Relaxed structures from a DFT study of interstitial H in amorphous Ga2O3

They can include metastable forms and reference structures, such as a clean host or a free molecule. Learned potentials proposed many of the starting structures, and made any amorphous part.

A periodic cell (72 Ga, 1 H and 108 O atoms, charge +1), relaxed in r2SCAN:
181
Lattice="12.8044 0 0 0 12.8044 0 0 0 12.8044" pbc="T T T"
O 8.487 9.165 0.017
O 9.051 6.571 0.088
O 10.324 12.133 0.232
O 6.239 1.28 0.294
Ga 7.963 1.899 0.254
O 11.529 2.332 0.273
O 11.315 7.595 0.304
Ga 2.792 7.713 0.302
Ga 1.975 0.099 0.415
O 5.332 11.082 0.392
Ga 11.708 0.465 0.707
O 3.674 2.378 0.719
Ga 8.821 10.963 0.723
O 4.21 6.415 0.794
Ga 9.673 8.174 1.017
Ga 7.367 5.07 1.079
O 3.906 8.989 1.16
O 2.437 11.153 1.174
O 12.477 9.743 1.264
O 1.461 7.399 1.521
H 11.61 10.117 1.538
Ga 5.238 2.307 1.703
O 1.012 3.484 1.74
Ga 12.492 7.806 1.664
O 6.761 6.65 1.797
O 8.553 1.602 1.984
O 5.986 4.049 1.952
Ga 5.031 7.634 1.959
O 9.873 9.993 2.045
O 7.521 11.572 2.02
O 1.973 0.774 2.122
Ga 5.905 10.685 2.11
O 11.687 5.864 2.304
O 8.854 4.62 2.387
O 12.101 0.372 2.521
Ga 2.377 2.511 2.577
O 6.278 8.963 2.631
Ga 0.255 4.755 2.774
O 9.378 7.522 2.803
Ga 2.939 10.562 2.803
O 5.763 1.068 2.987
Ga 7.556 7.692 3.049
Ga 7.593 0.335 3.127
Ga 8.951 2.976 3.159
O 3.855 3.303 3.2
Ga 4.8 4.846 3.191
Ga 10.056 5.825 3.168
O 4.586 11.32 3.254
O 1.67 5.719 3.519
Ga 1.761 7.56 3.476
O 12.753 8.146 3.516
Ga 0.924 0.269 3.648
O 4.565 6.685 3.582
O 2.996 8.904 3.726
O 9.38 12.458 3.705
Ga 9.571 10.606 3.764
Ga 10.913 0.622 3.927
O 1.771 11.426 4.034
O 10.37 2.375 4.257
O 1.809 1.77 4.389
O 0.069 3.891 4.362
Ga 5.01 12.732 4.449
O 7.756 2.324 4.457
O 6.823 12.379 4.703
O 5.764 4.402 4.811
O 7.38 7.152 4.792
O 10.03 5.141 4.868
Ga 12.175 9.132 4.916
O 8.258 10.044 5.011
O 10.976 10.509 4.95
O 12.322 0.211 5.059
Ga 3.968 8.035 5.16
Ga 6.087 2.659 5.339
Ga 1.183 5.506 5.306
Ga 11.482 3.779 5.544
O 5.544 9.2 5.54
O 4.774 1.429 5.579
O 2.026 7.22 5.584
Ga 6.267 5.91 5.663
Ga 7.291 8.694 5.844
Ga 2.129 10.861 5.769
Ga 8.809 2.059 6.014
Ga 1.59 2.611 5.995
O 10.899 8.222 6.022
O 0.738 9.55 6.028
O 3.937 11.852 6.037
Ga 7.78 11.633 6.084
O 12.378 5.527 6.197
O 2.232 4.383 6.291
O 8.98 0.295 6.428
O 4.81 6.775 6.357
Ga 9.184 5.059 6.525
O 3.195 9.4 6.509
O 12.654 2.744 6.72
O 9.933 3.354 6.713
Ga 12.35 12.457 6.796
O 7.194 2.65 6.898
Ga 4.863 10.264 6.925
O 7.5 5.547 6.97
Ga 10.458 9.79 6.952
O 1.338 12.01 7.046
Ga 11.571 6.871 7.072
Ga 3.978 0.614 7.204
Ga 1.618 8.351 7.278
O 6.336 11.355 7.311
O 2.588 1.854 7.392
O 7.809 8.241 7.545
O 8.95 10.819 7.493
O 11.71 10.954 7.647
O 10.177 5.949 7.811
O 11.22 0.713 7.878
Ga 2.536 5.185 7.94
Ga 4.612 7.311 8.116
O 12.782 7.69 8.145
O 2.792 6.985 8.247
Ga 9.567 12.612 8.206
O 5.395 0.898 8.399
Ga 12.042 2.305 8.412
O 3.888 4.018 8.44
O 5.054 9.03 8.487
Ga 6.846 2.014 8.583
Ga 7.604 6.613 8.648
O 10.414 9.124 8.835
Ga 1.761 11.346 8.768
O 3.323 12.295 8.828
O 1.816 9.487 8.903
O 7.983 0.547 8.99
Ga 8.505 9.38 8.983
Ga 2.35 2.713 9.081
O 5.744 6.209 9.091
Ga 6.551 12.09 9.053
O 1.404 4.471 9.234
O 0.733 1.793 9.404
O 11.062 3.381 9.52
O 8.388 5.125 9.462
Ga 10.244 5.064 9.518
Ga 11.523 10.742 9.528
Ga 5.204 4.439 9.591
O 7.101 10.393 9.775
O 9.957 11.691 9.849
O 6.611 3.274 9.91
Ga 12.096 7.925 9.918
O 0.364 11.807 9.873
O 8.165 7.819 10.014
Ga 5.592 9.392 10.295
Ga 3.907 0.287 10.392
O 3.487 2.108 10.444
O 10.984 6.535 10.401
Ga 2.38 8.591 10.46
O 0.875 7.209 10.649
O 5.622 12.49 10.644
Ga 0.293 0.624 10.826
O 3.922 9.905 10.83
O 11.291 0.956 10.869
Ga 0.999 5.387 10.883
O 12.045 9.574 10.89
Ga 7.823 4.38 11.076
O 4.561 4.642 11.293
O 3.312 7.215 11.341
Ga 10.625 2.671 11.371
O 9.803 4.385 11.445
Ga 9.64 12.724 11.356
O 8.996 1.669 11.576
O 5.941 8.145 11.615
Ga 7.747 7.608 11.813
O 3.082 12.327 11.846
O 6.843 5.828 11.914
Ga 4.99 6.421 11.876
Ga 3.481 3.272 11.957
O 1.912 4.201 11.972
O 12.359 4.857 12.074
O 1.824 9.348 12.127
O 8.029 11.948 12.117
O 1.187 1.581 12.198
Ga 10.765 5.936 12.196
Ga 0.233 10.258 12.362
Ga 6.274 12.393 12.35
Ga 3.585 10.526 12.584
O 0.223 12.135 12.61
Ga 0.437 3.249 12.794
O 7.685 3.651 12.77

A periodic cell (72 Ga, 1 H and 108 O atoms, charge +1), relaxed in HSE06:
181
Lattice="12.8044 0 0 0 12.8044 0 0 0 12.8044" pbc="T T T"
O 8.498 9.159 0.015
O 9.06 6.577 0.05
O 10.322 12.132 0.235
O 6.251 1.272 0.304
Ga 7.963 1.907 0.264
O 11.532 2.32 0.27
O 11.32 7.566 0.318
Ga 2.8 7.715 0.301
Ga 1.966 0.085 0.418
O 5.338 11.091 0.402
Ga 11.709 0.457 0.707
O 3.689 2.381 0.71
Ga 8.825 10.951 0.725
O 4.213 6.418 0.785
Ga 9.677 8.159 1.002
Ga 7.354 5.052 1.091
O 3.921 8.982 1.146
O 12.455 9.726 1.242
O 2.448 11.147 1.189
O 1.47 7.407 1.521
H 11.593 10.096 1.522
Ga 5.235 2.301 1.707
O 1.008 3.483 1.747
Ga 12.501 7.801 1.666
O 6.762 6.641 1.788
O 8.539 1.61 1.998
O 5.983 4.038 1.964
Ga 5.031 7.626 1.955
O 9.871 9.989 2.05
O 7.525 11.561 2.024
O 1.967 0.773 2.121
Ga 5.908 10.678 2.113
O 11.697 5.862 2.323
O 8.853 4.615 2.389
O 12.101 0.373 2.522
Ga 2.367 2.505 2.584
O 6.282 8.954 2.616
Ga 0.261 4.755 2.784
O 9.368 7.506 2.778
Ga 2.945 10.579 2.824
O 5.77 1.067 2.988
Ga 7.553 7.683 3.036
Ga 7.596 0.324 3.116
Ga 8.951 2.977 3.172
O 3.848 3.3 3.185
Ga 4.796 4.838 3.198
Ga 10.058 5.821 3.158
O 4.598 11.324 3.262
O 1.662 5.732 3.525
Ga 1.764 7.568 3.474
O 12.764 8.165 3.512
O 4.565 6.674 3.569
Ga 0.919 0.27 3.65
O 3.005 8.906 3.717
O 9.388 12.462 3.706
Ga 9.573 10.612 3.763
Ga 10.914 0.634 3.924
O 1.782 11.439 4.05
O 10.385 2.386 4.235
O 1.792 1.777 4.387
O 0.078 3.903 4.375
O 7.76 2.361 4.482
Ga 5.026 12.739 4.451
O 6.834 12.392 4.703
O 5.747 4.406 4.825
O 7.369 7.163 4.781
O 10.037 5.151 4.861
Ga 12.179 9.128 4.924
O 8.255 10.054 5.01
O 10.969 10.492 4.953
O 12.315 0.202 5.058
Ga 3.962 8.046 5.161
Ga 1.185 5.519 5.31
Ga 6.085 2.669 5.354
Ga 11.482 3.787 5.539
O 5.539 9.207 5.54
O 4.784 1.427 5.582
O 2.035 7.231 5.577
Ga 6.269 5.918 5.658
Ga 7.286 8.704 5.832
Ga 2.128 10.867 5.783
Ga 8.786 2.072 6.039
Ga 1.578 2.622 5.993
O 10.912 8.227 6.038
O 0.745 9.546 6.03
Ga 7.781 11.643 6.086
O 3.937 11.856 6.052
O 12.38 5.545 6.191
O 2.218 4.389 6.299
O 4.82 6.792 6.345
O 8.966 0.314 6.439
Ga 9.197 5.074 6.515
O 3.195 9.406 6.507
O 12.646 2.753 6.721
O 9.927 3.364 6.694
Ga 12.343 12.453 6.795
O 7.177 2.656 6.917
Ga 10.451 9.798 6.949
Ga 4.864 10.268 6.924
O 7.515 5.562 6.951
Ga 11.578 6.877 7.083
O 1.327 12.002 7.057
Ga 3.973 0.617 7.208
Ga 1.626 8.355 7.283
O 6.335 11.357 7.31
O 2.585 1.86 7.384
O 7.795 8.246 7.533
O 8.948 10.837 7.482
O 11.704 10.955 7.646
O 10.19 5.941 7.808
O 11.216 0.711 7.873
Ga 2.538 5.175 7.948
Ga 4.611 7.314 8.103
O 2.798 6.975 8.227
O 12.787 7.697 8.156
Ga 9.561 12.617 8.209
O 5.389 0.893 8.399
Ga 12.037 2.301 8.41
O 3.888 4.015 8.445
O 5.041 9.031 8.487
Ga 6.832 2.012 8.597
Ga 7.601 6.613 8.639
O 10.384 9.145 8.821
Ga 1.75 11.348 8.778
O 3.299 12.311 8.844
O 1.834 9.487 8.911
O 7.973 0.549 8.99
Ga 8.489 9.38 8.967
Ga 2.347 2.701 9.081
O 5.744 6.207 9.065
Ga 6.546 12.093 9.052
O 1.413 4.458 9.241
O 0.726 1.785 9.398
O 11.057 3.374 9.515
O 8.392 5.136 9.461
Ga 10.244 5.056 9.512
Ga 11.501 10.724 9.521
Ga 5.203 4.448 9.588
O 7.09 10.392 9.761
O 9.96 11.705 9.849
O 6.612 3.29 9.903
Ga 12.141 7.899 9.938
O 0.352 11.797 9.882
O 8.155 7.821 9.998
Ga 5.591 9.388 10.291
Ga 3.901 0.283 10.407
O 3.477 2.103 10.448
O 11.005 6.522 10.389
Ga 2.402 8.61 10.472
O 5.621 12.498 10.646
O 0.902 7.182 10.659
Ga 0.281 0.621 10.819
O 3.933 9.911 10.846
O 11.286 0.956 10.876
Ga 0.996 5.361 10.887
O 12.054 9.557 10.873
Ga 7.824 4.392 11.076
O 4.551 4.652 11.282
O 3.328 7.235 11.343
Ga 10.622 2.667 11.375
O 9.801 4.378 11.434
Ga 9.639 12.72 11.365
O 9.001 1.661 11.598
O 5.952 8.138 11.597
Ga 7.753 7.605 11.798
O 6.84 5.826 11.909
Ga 4.994 6.426 11.875
O 3.089 12.325 11.865
Ga 3.486 3.276 11.954
O 1.908 4.184 11.979
O 12.354 4.834 12.064
O 1.822 9.353 12.127
O 8.032 11.936 12.122
O 1.17 1.561 12.2
Ga 10.769 5.928 12.18
Ga 6.28 12.392 12.349
Ga 0.229 10.251 12.352
Ga 3.597 10.527 12.601
O 0.22 12.12 12.62
Ga 0.437 3.233 12.802
O 7.687 3.656 12.767

A periodic cell (72 Ga and 108 O atoms), relaxed in r2SCAN:
180
Lattice="12.8044 0 0 0 12.8044 0 0 0 12.8044" pbc="T T T"
Ga 0.491 3.312 0.029
O 9.126 6.618 0.141
O 10.375 12.163 0.225
O 6.286 1.236 0.294
Ga 7.997 1.876 0.262
O 11.618 2.309 0.261
Ga 2.865 7.877 0.288
O 5.37 11.034 0.263
Ga 2.333 0.481 0.375
O 3.711 2.103 0.514
O 11.395 7.631 0.47
Ga 11.802 0.434 0.718
Ga 8.884 10.966 0.706
O 4.23 6.549 0.776
Ga 7.267 5.019 1.113
Ga 9.736 8.217 1.099
O 2.665 11.446 1.078
O 12.633 10.114 1.227
O 3.877 9.092 1.379
O 1.494 7.516 1.459
Ga 12.655 8.374 1.533
Ga 5.157 2.226 1.673
O 1.009 3.546 1.795
O 5.839 3.999 1.865
O 6.691 6.562 1.923
O 7.486 11.587 1.93
O 8.558 1.569 2
Ga 5.894 10.639 2.007
O 1.905 0.893 2.139
O 11.382 5.417 2.129
Ga 5.006 7.636 2.062
O 9.755 9.948 2.09
O 12.089 0.388 2.537
O 8.629 4.585 2.504
O 6.314 8.943 2.612
Ga 3.007 10.503 2.635
Ga 0.095 4.757 2.785
Ga 2.17 2.559 2.853
O 9.371 7.48 2.86
O 5.732 1.037 2.973
Ga 7.57 0.286 3.095
O 3.786 3.269 3.088
Ga 7.564 7.66 3.068
Ga 8.914 2.935 3.186
Ga 4.763 4.803 3.189
Ga 9.944 5.742 3.167
O 4.626 11.264 3.211
Ga 1.729 7.572 3.372
O 12.71 8.16 3.435
O 1.504 5.769 3.519
Ga 0.902 0.181 3.606
O 4.455 6.63 3.607
O 9.358 12.418 3.7
O 2.918 8.9 3.808
Ga 9.556 10.569 3.784
Ga 10.886 0.59 3.927
O 1.813 11.379 3.927
O 10.331 2.338 4.295
O 0.067 3.861 4.39
Ga 5.004 12.671 4.42
O 1.747 1.702 4.499
O 7.727 2.279 4.477
O 6.821 12.353 4.69
O 5.732 4.367 4.804
O 7.339 7.126 4.816
O 10 5.108 4.902
Ga 12.167 9.102 4.883
O 12.305 0.155 5.036
O 8.24 10.017 5.041
O 10.954 10.474 4.974
Ga 3.889 7.994 5.212
Ga 1.141 5.526 5.325
Ga 6.082 2.626 5.356
O 4.767 1.398 5.554
Ga 11.462 3.774 5.571
O 5.521 9.163 5.565
Ga 6.253 5.868 5.685
O 2.021 7.184 5.69
Ga 2.134 10.813 5.676
Ga 7.27 8.666 5.869
Ga 8.81 2.043 6.019
O 10.922 8.202 6.036
O 0.731 9.53 5.995
O 3.952 11.827 5.971
Ga 1.537 2.619 6.066
Ga 7.783 11.62 6.077
O 12.335 5.525 6.208
O 2.195 4.393 6.308
O 8.987 0.275 6.417
O 4.797 6.734 6.385
O 3.183 9.403 6.534
Ga 9.19 5.044 6.581
O 12.619 2.754 6.771
O 9.919 3.332 6.753
Ga 12.374 12.457 6.782
O 7.182 2.62 6.911
Ga 10.48 9.795 6.932
Ga 4.856 10.265 6.924
O 7.489 5.513 7.001
O 1.367 11.999 6.966
Ga 11.567 6.872 7.12
Ga 3.975 0.603 7.155
Ga 1.608 8.356 7.295
O 6.326 11.387 7.313
O 2.605 1.873 7.395
O 8.963 10.811 7.496
O 7.839 8.212 7.558
O 11.731 10.958 7.629
O 11.228 0.715 7.852
Ga 2.577 5.236 7.933
O 10.172 5.958 7.87
Ga 4.648 7.309 8.141
O 12.803 7.665 8.187
Ga 9.594 12.601 8.192
O 2.827 7.024 8.309
O 5.329 0.964 8.441
O 3.953 4.085 8.378
Ga 12.017 2.289 8.475
O 5.114 9.028 8.473
Ga 6.837 2.013 8.609
Ga 7.63 6.595 8.677
Ga 1.787 11.377 8.709
O 3.378 12.271 8.725
O 10.46 9.124 8.829
O 1.81 9.518 8.887
O 7.997 0.548 8.963
Ga 8.57 9.341 8.988
Ga 2.354 2.762 9.058
O 5.778 6.226 9.14
Ga 6.647 12.034 9.057
O 1.487 4.524 9.281
O 0.763 1.822 9.396
O 8.42 5.121 9.517
Ga 11.583 10.774 9.512
O 11.09 3.434 9.555
Ga 5.221 4.44 9.605
Ga 10.281 5.121 9.621
O 7.177 10.36 9.772
O 10.007 11.709 9.836
O 0.398 11.87 9.797
O 6.633 3.28 9.932
O 8.223 7.794 10.029
Ga 12.137 7.955 9.972
Ga 4.06 0.4 10.192
Ga 5.654 9.383 10.289
O 3.565 2.206 10.352
Ga 2.425 8.649 10.43
O 11.029 6.582 10.51
O 5.71 12.494 10.6
O 0.934 7.269 10.7
O 3.99 9.974 10.732
O 11.337 1.016 10.786
Ga 0.361 0.661 10.855
Ga 1.081 5.447 10.937
O 12.131 9.634 10.878
Ga 7.868 4.388 11.133
O 4.599 4.671 11.315
O 3.388 7.325 11.339
Ga 9.726 12.757 11.348
Ga 10.682 2.7 11.403
O 9.853 4.416 11.522
O 9.049 1.69 11.591
O 6.014 8.156 11.616
O 3.117 12.496 11.638
Ga 7.838 7.623 11.846
Ga 3.48 3.274 11.917
Ga 5.036 6.464 11.879
O 6.888 5.838 11.999
O 1.32 1.759 12.121
O 2.012 4.334 12.086
O 12.422 4.873 12.072
O 1.94 9.506 12.085
O 8.109 11.945 12.074
Ga 0.307 10.442 12.339
Ga 6.357 12.372 12.316
Ga 10.853 5.958 12.353
Ga 3.572 10.772 12.38
O 0.309 12.321 12.478
O 7.696 3.63 12.801
O 8.57 9.172 12.794

A periodic cell (72 Ga, 1 H and 108 O atoms, charge -1), relaxed in r2SCAN:
181
Lattice="12.8044 0 0 0 12.8044 0 0 0 12.8044" pbc="T T T"
O 7.569 3.802 0.095
Ga 2.79 7.69 0.072
O 8.566 9.335 0.056
O 0.147 11.753 0.102
O 10.277 12.156 0.176
O 6.338 1.391 0.274
Ga 8.084 2.059 0.293
O 11.519 2.074 0.323
O 5.405 11.237 0.496
Ga 1.846 12.675 0.481
O 4.205 6.435 0.607
O 11.791 8.732 0.678
Ga 11.705 0.284 0.804
O 12.16 5.783 0.774
Ga 8.794 11.111 0.754
O 3.676 2.505 0.851
O 4.003 8.952 0.876
Ga 9.921 8.538 1.088
O 2.476 11.041 1.26
Ga 7.141 4.991 1.422
O 1.601 7.631 1.441
Ga 5.323 2.242 1.6
O 6.725 6.765 1.593
O 0.849 3.285 1.702
Ga 12.571 7.347 1.725
Ga 5.004 7.68 1.809
O 8.661 1.796 2.018
O 1.999 0.755 2.114
O 5.67 4.04 2.053
O 9.812 10.204 2.122
O 7.541 11.832 2.051
Ga 6.006 10.836 2.206
O 10.727 4.288 2.45
Ga 12.566 4.515 2.499
O 12.127 0.309 2.617
Ga 2.33 2.576 2.567
O 6.23 9.058 2.579
O 9.275 7.668 2.71
O 8.337 4.841 2.842
H 11.324 6.804 2.899
Ga 7.495 7.767 2.926
Ga 2.988 10.667 2.924
O 5.756 1.225 3.048
Ga 9.295 3.21 3.094
Ga 7.69 0.582 3.245
Ga 9.956 5.916 3.174
O 0.729 6.01 3.164
Ga 4.585 4.878 3.33
Ga 1.787 7.72 3.333
O 0.132 8.634 3.308
O 4.627 11.464 3.29
O 3.043 4.016 3.409
O 4.656 6.751 3.479
O 3.17 8.986 3.617
Ga 0.969 0.28 3.676
Ga 9.585 10.699 3.832
O 9.41 12.553 3.808
Ga 10.976 0.646 4.026
O 1.793 11.446 4.127
O 0.114 3.838 4.292
O 1.917 1.718 4.402
O 7.834 2.322 4.414
Ga 5.04 0.021 4.491
O 10.397 2.35 4.452
O 7.362 7.206 4.7
O 6.843 12.473 4.724
O 5.692 4.402 4.851
O 10.088 5.257 4.937
Ga 1.196 5.405 4.899
Ga 12.225 9.138 4.862
O 2.273 7.027 5.025
Ga 4.028 7.97 5.014
O 8.246 10.121 5.024
O 10.991 10.523 5.028
O 12.398 0.224 5.124
Ga 6.206 2.68 5.332
Ga 11.557 3.89 5.546
O 5.543 9.245 5.5
O 4.813 1.51 5.599
Ga 6.356 5.915 5.615
Ga 7.287 8.725 5.778
Ga 2.16 10.83 5.831
Ga 8.951 2.133 5.949
Ga 1.61 2.652 5.942
O 11.016 8.218 6.011
O 2.24 4.418 6.131
O 12.559 5.593 6.14
O 0.804 9.431 6.054
Ga 7.787 11.712 6.108
O 3.952 11.882 6.11
O 4.903 6.808 6.305
O 8.966 0.384 6.484
O 3.215 9.362 6.507
Ga 9.257 5.133 6.566
O 12.693 2.799 6.713
O 10.008 3.439 6.749
Ga 12.374 12.445 6.838
O 7.295 2.738 6.884
Ga 10.488 9.818 6.895
Ga 4.886 10.263 6.912
O 7.563 5.63 6.964
Ga 11.713 6.883 7.061
O 1.366 11.996 7.075
Ga 4.024 0.68 7.22
O 6.336 11.386 7.321
O 2.618 1.896 7.368
Ga 1.653 8.444 7.433
O 7.753 8.309 7.508
O 8.979 10.901 7.455
O 11.784 10.914 7.658
Ga 2.513 5.156 7.786
O 10.298 6.015 7.831
O 11.249 0.716 7.868
O 2.778 6.974 8.022
Ga 4.617 7.322 8.054
Ga 9.589 12.65 8.228
O 5.481 0.974 8.349
O 0.074 7.666 8.26
Ga 12 2.364 8.367
O 3.912 4.075 8.41
O 5.003 9.046 8.533
Ga 6.946 2.102 8.569
Ga 7.62 6.694 8.667
O 10.343 9.149 8.72
Ga 1.754 11.466 8.814
Ga 8.495 9.477 8.897
O 1.932 9.598 8.938
O 3.287 12.448 8.925
O 8.023 0.605 9.044
Ga 2.383 2.7 9.066
O 1.429 4.394 9.114
O 5.755 6.265 9.072
Ga 6.535 12.203 9.051
O 0.722 1.798 9.339
O 10.853 3.342 9.39
Ga 10.271 5.089 9.495
O 8.435 5.223 9.481
Ga 11.467 10.584 9.506
Ga 5.231 4.486 9.566
O 7.127 10.511 9.731
O 6.666 3.354 9.906
O 9.982 11.677 9.854
O 0.331 11.754 9.924
O 8.163 7.954 9.984
Ga 12.403 7.684 10.094
Ga 5.727 9.434 10.293
Ga 2.75 8.948 10.446
Ga 3.864 0.336 10.536
O 3.483 2.172 10.516
O 11.16 6.376 10.494
Ga 0.205 0.622 10.684
O 11.241 0.998 10.736
O 5.625 12.648 10.66
Ga 0.925 5.036 10.832
O 12.105 9.397 10.792
O 4.121 10.159 10.867
O 0.961 6.839 10.965
Ga 7.86 4.497 11.146
O 3.531 7.404 11.074
Ga 9.631 0.007 11.317
O 4.656 4.717 11.296
Ga 10.758 2.737 11.364
O 12.307 3.975 11.512
O 9.03 1.786 11.591
O 9.764 4.399 11.553
O 6.091 8.302 11.672
O 7.008 6.023 11.792
Ga 5.16 6.565 11.785
Ga 7.948 7.758 11.849
Ga 3.571 3.394 12.028
O 1.824 9.333 12.034
O 3.151 12.33 12.004
O 1.921 4.094 12.064
O 8.025 12.032 12.071
O 1.119 1.273 12.158
Ga 10.845 5.768 12.295
Ga 6.311 12.49 12.344
Ga 0.082 9.91 12.464
Ga 3.736 10.568 12.703
Ga 0.451 2.937 12.761
O 9.517 6.989 12.793

A periodic cell (72 Ga, 1 H and 108 O atoms, charge -1), relaxed in HSE06:
181
Lattice="12.8044 0 0 0 12.8044 0 0 0 12.8044" pbc="T T T"
O 8.567 9.338 0.049
O 7.575 3.819 0.094
Ga 2.796 7.707 0.081
O 0.153 11.737 0.127
O 10.285 12.146 0.179
O 6.349 1.396 0.274
Ga 8.084 2.077 0.296
O 11.529 2.055 0.324
O 5.424 11.248 0.498
Ga 1.85 12.669 0.481
O 4.206 6.449 0.603
O 11.786 8.735 0.689
Ga 11.712 0.271 0.811
O 3.687 2.506 0.84
O 12.127 5.798 0.782
Ga 8.798 11.106 0.754
O 4.013 8.958 0.881
Ga 9.913 8.532 1.078
O 2.506 11.052 1.267
Ga 7.144 4.971 1.45
O 1.603 7.625 1.444
Ga 5.321 2.234 1.597
O 6.72 6.74 1.599
O 0.848 3.297 1.698
Ga 12.574 7.348 1.726
Ga 5.01 7.676 1.808
O 8.654 1.805 2.02
O 1.986 0.761 2.111
O 5.675 4.024 2.068
O 9.792 10.187 2.129
O 7.55 11.825 2.054
Ga 6.018 10.83 2.205
O 10.732 4.282 2.461
Ga 12.564 4.518 2.504
O 12.125 0.303 2.624
Ga 2.313 2.575 2.572
O 6.246 9.049 2.562
O 9.271 7.638 2.682
O 8.349 4.827 2.852
H 11.336 6.799 2.941
Ga 7.498 7.749 2.918
Ga 3.001 10.669 2.932
O 5.761 1.206 3.032
Ga 9.305 3.202 3.099
Ga 7.693 0.581 3.242
Ga 9.968 5.906 3.182
O 0.731 6.007 3.159
Ga 4.588 4.871 3.336
Ga 1.786 7.722 3.331
O 0.129 8.62 3.319
O 4.644 11.454 3.295
O 3.062 3.991 3.406
O 4.654 6.745 3.471
O 3.166 8.986 3.619
Ga 0.965 0.274 3.677
Ga 9.58 10.699 3.833
O 9.415 12.55 3.807
Ga 10.977 0.642 4.031
O 1.809 11.452 4.133
O 0.107 3.851 4.298
O 1.888 1.725 4.398
O 7.828 2.317 4.421
Ga 5.058 0.022 4.482
O 10.39 2.34 4.452
O 7.354 7.215 4.694
O 6.853 12.474 4.722
O 5.698 4.407 4.857
O 10.091 5.253 4.944
Ga 1.184 5.416 4.902
Ga 12.226 9.133 4.87
O 2.279 7.021 5.008
Ga 4.026 7.966 5.005
O 8.243 10.126 5.029
O 10.982 10.504 5.027
O 12.391 0.204 5.126
Ga 6.21 2.685 5.34
O 5.535 9.243 5.501
O 4.824 1.504 5.59
Ga 11.555 3.902 5.551
Ga 6.36 5.92 5.615
Ga 7.279 8.731 5.771
Ga 2.159 10.829 5.837
Ga 8.946 2.131 5.947
Ga 1.601 2.661 5.939
O 11.026 8.224 6.029
O 2.223 4.424 6.135
O 12.554 5.605 6.138
O 0.809 9.426 6.056
Ga 7.788 11.717 6.111
O 3.953 11.884 6.119
O 4.909 6.817 6.296
O 8.961 0.387 6.489
O 3.212 9.369 6.511
Ga 9.264 5.132 6.571
O 12.688 2.805 6.713
O 10.002 3.436 6.739
Ga 12.371 12.442 6.843
O 7.292 2.737 6.888
Ga 10.486 9.823 6.898
Ga 4.884 10.268 6.907
O 7.574 5.64 6.955
Ga 11.716 6.887 7.072
O 1.358 11.985 7.081
Ga 4.026 0.684 7.212
O 6.336 11.387 7.318
O 2.622 1.901 7.358
Ga 1.655 8.454 7.446
O 7.744 8.312 7.498
O 8.98 10.908 7.453
O 11.778 10.915 7.663
Ga 2.513 5.153 7.789
O 10.31 6.004 7.831
O 11.248 0.715 7.866
O 2.779 6.972 8.005
Ga 4.612 7.331 8.041
Ga 9.585 12.654 8.23
O 5.478 0.973 8.345
O 0.077 7.671 8.267
Ga 11.997 2.363 8.364
O 3.911 4.08 8.411
O 4.996 9.05 8.53
Ga 6.937 2.103 8.569
Ga 7.612 6.695 8.662
O 10.327 9.164 8.72
Ga 1.749 11.468 8.82
Ga 8.48 9.479 8.881
O 1.941 9.603 8.949
O 3.273 12.457 8.935
O 8.014 0.61 9.035
O 5.749 6.267 9.048
Ga 6.534 12.207 9.046
Ga 2.383 2.695 9.059
O 1.437 4.386 9.116
O 0.72 1.796 9.328
O 10.865 3.348 9.389
Ga 10.272 5.087 9.497
O 8.44 5.234 9.478
Ga 11.454 10.582 9.508
Ga 5.227 4.497 9.564
O 7.117 10.512 9.719
O 6.667 3.371 9.891
O 9.989 11.695 9.855
O 0.327 11.757 9.926
O 8.149 7.962 9.968
Ga 12.412 7.676 10.101
Ga 5.721 9.437 10.286
Ga 3.865 0.336 10.538
O 3.48 2.169 10.509
O 11.165 6.372 10.491
Ga 2.75 8.965 10.464
Ga 0.201 0.627 10.672
O 11.241 1.006 10.739
O 5.628 12.654 10.659
Ga 0.921 5.017 10.833
O 12.106 9.393 10.787
O 4.123 10.163 10.879
O 0.956 6.814 10.96
Ga 7.859 4.514 11.142
O 3.527 7.421 11.084
Ga 9.642 0.01 11.329
O 4.644 4.723 11.288
Ga 10.762 2.739 11.367
O 12.305 3.964 11.523
O 9.763 4.401 11.546
O 9.043 1.785 11.61
O 6.09 8.305 11.658
O 6.997 6.036 11.76
Ga 5.155 6.571 11.784
Ga 7.943 7.767 11.83
Ga 3.57 3.391 12.02
O 1.811 9.324 12.043
O 3.163 12.336 12.013
O 1.915 4.069 12.054
O 8.035 12.037 12.077
O 1.109 1.256 12.155
Ga 10.833 5.779 12.287
Ga 6.324 12.499 12.338
Ga 0.073 9.904 12.465
Ga 3.762 10.582 12.715
Ga 0.45 2.92 12.764
O 9.509 7.003 12.763
